Relaxed structures from a DFT study of the etch step SF6(g) → 2 F (each on 2 Cu) + SF4 (on 1 Cu), where the SF4 is held only through its F, with no bond from its S to the surface (SF6 breaking its S-F bond) on bare Cu(110)

They can include metastable forms and reference structures, such as a clean host or a free molecule. Learned potentials proposed many of the starting structures, and made any amorphous part.

A slab (Cu72F6S), relaxed in r2SCAN+rVV10 with the first 24 atoms held:
79
Lattice="10.07 0 0 0 10.6809 0 0 0 25" pbc="T T F"
Cu 1.259 1.78 6
Cu 3.776 1.78 6
Cu 6.294 1.78 6
Cu 8.811 1.78 6
Cu 1.259 5.34 6
Cu 3.776 5.34 6
Cu 6.294 5.34 6
Cu 8.811 5.34 6
Cu 1.259 8.901 6
Cu 3.776 8.901 6
Cu 6.294 8.901 6
Cu 8.811 8.901 6
Cu 0 0 7.259
Cu 2.518 0 7.259
Cu 5.035 0 7.259
Cu 7.552 0 7.259
Cu 0 3.56 7.259
Cu 2.518 3.56 7.259
Cu 5.035 3.56 7.259
Cu 7.552 3.56 7.259
Cu 0 7.121 7.259
Cu 2.518 7.121 7.259
Cu 5.035 7.121 7.259
Cu 7.552 7.121 7.259
Cu 1.259 1.78 8.523
Cu 3.776 1.781 8.522
Cu 6.294 1.781 8.519
Cu 8.812 1.781 8.522
Cu 1.259 5.34 8.522
Cu 3.776 5.34 8.522
Cu 6.294 5.34 8.522
Cu 8.812 5.34 8.522
Cu 1.259 8.9 8.523
Cu 3.776 8.9 8.521
Cu 6.294 8.9 8.519
Cu 8.812 8.9 8.522
Cu 0 0 9.766
Cu 2.517 0 9.766
Cu 5.035 0 9.765
Cu 7.553 0 9.765
Cu 0.001 3.561 9.766
Cu 2.518 3.561 9.766
Cu 5.035 3.561 9.765
Cu 7.553 3.561 9.765
Cu 0.001 7.119 9.766
Cu 2.517 7.12 9.766
Cu 5.035 7.119 9.765
Cu 7.553 7.119 9.765
Cu 1.259 1.782 11.083
Cu 3.775 1.782 11.081
Cu 6.294 1.781 11.077
Cu 8.813 1.782 11.081
Cu 1.259 5.341 11.083
Cu 3.776 5.341 11.082
Cu 6.294 5.341 11.083
Cu 8.812 5.341 11.082
Cu 1.259 8.899 11.083
Cu 3.774 8.898 11.079
Cu 6.294 8.898 11.077
Cu 8.814 8.898 11.08
Cu 0.003 0 12.217
Cu 2.515 0 12.217
Cu 7.558 -0.001 12.207
Cu 0 3.561 12.219
Cu 2.518 3.561 12.219
Cu 5.035 3.561 12.216
Cu 7.553 3.561 12.217
Cu 0 7.12 12.22
Cu 2.518 7.121 12.22
Cu 5.036 7.121 12.217
Cu 7.553 7.121 12.217
Cu 5.03 10.68 12.206
F 5.174 10.226 15.008
F 7.407 10.224 15.006
F 6.293 1.473 15.073
S 6.292 0.161 15.947
F 6.291 9.524 16.805
F 5.178 0.772 16.872
F 7.409 0.77 16.87

A slab (Cu72F6S), relaxed in r2SCAN+rVV10 with the first 24 atoms held:
79
Lattice="10.07 0 0 0 10.6809 0 0 0 25" pbc="T T F"
Cu 1.259 1.78 6
Cu 3.776 1.78 6
Cu 6.294 1.78 6
Cu 8.811 1.78 6
Cu 1.259 5.34 6
Cu 3.776 5.34 6
Cu 6.294 5.34 6
Cu 8.811 5.34 6
Cu 1.259 8.901 6
Cu 3.776 8.901 6
Cu 6.294 8.901 6
Cu 8.811 8.901 6
Cu 0 0 7.259
Cu 2.518 0 7.259
Cu 5.035 0 7.259
Cu 7.552 0 7.259
Cu 0 3.56 7.259
Cu 2.518 3.56 7.259
Cu 5.035 3.56 7.259
Cu 7.552 3.56 7.259
Cu 0 7.121 7.259
Cu 2.518 7.121 7.259
Cu 5.035 7.121 7.259
Cu 7.552 7.121 7.259
Cu 1.259 1.781 8.523
Cu 3.776 1.78 8.523
Cu 6.294 1.781 8.52
Cu 8.812 1.781 8.52
Cu 1.259 5.341 8.522
Cu 3.776 5.341 8.522
Cu 6.294 5.34 8.522
Cu 8.812 5.34 8.522
Cu 1.259 8.9 8.523
Cu 3.776 8.9 8.523
Cu 6.294 8.9 8.521
Cu 8.811 8.9 8.52
Cu 0 0 9.763
Cu 2.518 0 9.766
Cu 5.035 0 9.765
Cu 7.553 0 9.765
Cu 0.001 3.562 9.766
Cu 2.518 3.561 9.766
Cu 5.035 3.562 9.766
Cu 7.553 3.562 9.766
Cu 0.001 7.119 9.766
Cu 2.518 7.12 9.766
Cu 5.035 7.12 9.766
Cu 7.553 7.119 9.765
Cu 1.261 1.782 11.082
Cu 3.776 1.781 11.083
Cu 6.292 1.782 11.077
Cu 8.813 1.783 11.076
Cu 1.259 5.34 11.083
Cu 3.777 5.341 11.083
Cu 6.294 5.34 11.084
Cu 8.812 5.34 11.084
Cu 1.261 8.898 11.082
Cu 3.776 8.899 11.083
Cu 6.293 8.899 11.08
Cu 8.813 8.899 11.077
Cu 0.007 0 12.208
Cu 2.518 0 12.219
Cu 5.031 -0.001 12.214
Cu 7.553 0 12.204
Cu 0 3.559 12.219
Cu 2.518 3.561 12.22
Cu 5.036 3.56 12.218
Cu 7.553 3.558 12.218
Cu 0 7.121 12.218
Cu 2.518 7.12 12.22
Cu 5.036 7.121 12.22
Cu 7.553 7.121 12.217
F 7.557 0.801 14.789
F 8.294 9.395 15.085
F 6.307 9.997 15.886
S 7.778 10.535 16.045
F 9.248 0.397 16.185
F 7.26 1 16.989
F 7.995 9.598 17.287

A slab (Cu72F6S), relaxed in r2SCAN+rVV10 with the first 24 atoms held:
79
Lattice="10.07 0 0 0 10.6809 0 0 0 25" pbc="T T F"
Cu 1.259 1.78 6
Cu 3.776 1.78 6
Cu 6.294 1.78 6
Cu 8.811 1.78 6
Cu 1.259 5.34 6
Cu 3.776 5.34 6
Cu 6.294 5.34 6
Cu 8.811 5.34 6
Cu 1.259 8.901 6
Cu 3.776 8.901 6
Cu 6.294 8.901 6
Cu 8.811 8.901 6
Cu 0 0 7.259
Cu 2.518 0 7.259
Cu 5.035 0 7.259
Cu 7.552 0 7.259
Cu 0 3.56 7.259
Cu 2.518 3.56 7.259
Cu 5.035 3.56 7.259
Cu 7.552 3.56 7.259
Cu 0 7.121 7.259
Cu 2.518 7.121 7.259
Cu 5.035 7.121 7.259
Cu 7.552 7.121 7.259
Cu 1.259 1.78 8.522
Cu 3.776 1.78 8.522
Cu 6.294 1.78 8.521
Cu 8.812 1.78 8.522
Cu 1.259 5.34 8.522
Cu 3.776 5.34 8.522
Cu 6.294 5.34 8.521
Cu 8.812 5.34 8.522
Cu 1.259 8.901 8.523
Cu 3.776 8.901 8.521
Cu 6.294 8.901 8.519
Cu 8.812 8.901 8.522
Cu 0 0 9.766
Cu 2.517 0 9.766
Cu 5.035 0 9.766
Cu 7.553 0 9.765
Cu 0 3.56 9.766
Cu 2.517 3.56 9.766
Cu 5.035 3.56 9.765
Cu 7.553 3.56 9.766
Cu 0 7.12 9.766
Cu 2.517 7.12 9.766
Cu 5.035 7.12 9.766
Cu 7.553 7.12 9.765
Cu 1.258 1.781 11.083
Cu 3.775 1.782 11.082
Cu 6.294 1.782 11.081
Cu 8.813 1.782 11.082
Cu 1.258 5.34 11.083
Cu 3.775 5.339 11.082
Cu 6.294 5.338 11.081
Cu 8.812 5.339 11.082
Cu 1.258 8.901 11.084
Cu 3.776 8.901 11.08
Cu 6.294 8.901 11.076
Cu 8.812 8.901 11.082
Cu 0 0 12.219
Cu 2.515 0.001 12.216
Cu 5.035 0.004 12.212
Cu 7.556 0.003 12.212
Cu 0 3.56 12.22
Cu 2.517 3.56 12.22
Cu 5.035 3.56 12.218
Cu 7.553 3.56 12.219
Cu 0 7.12 12.219
Cu 2.516 7.12 12.217
Cu 5.035 7.116 12.213
Cu 7.555 7.118 12.213
F 5.025 7.813 15.016
F 6.959 8.928 14.954
F 5.027 10.047 14.984
S 5.695 8.942 15.902
F 6.358 7.838 16.806
F 4.429 8.956 16.836
F 6.36 10.069 16.774
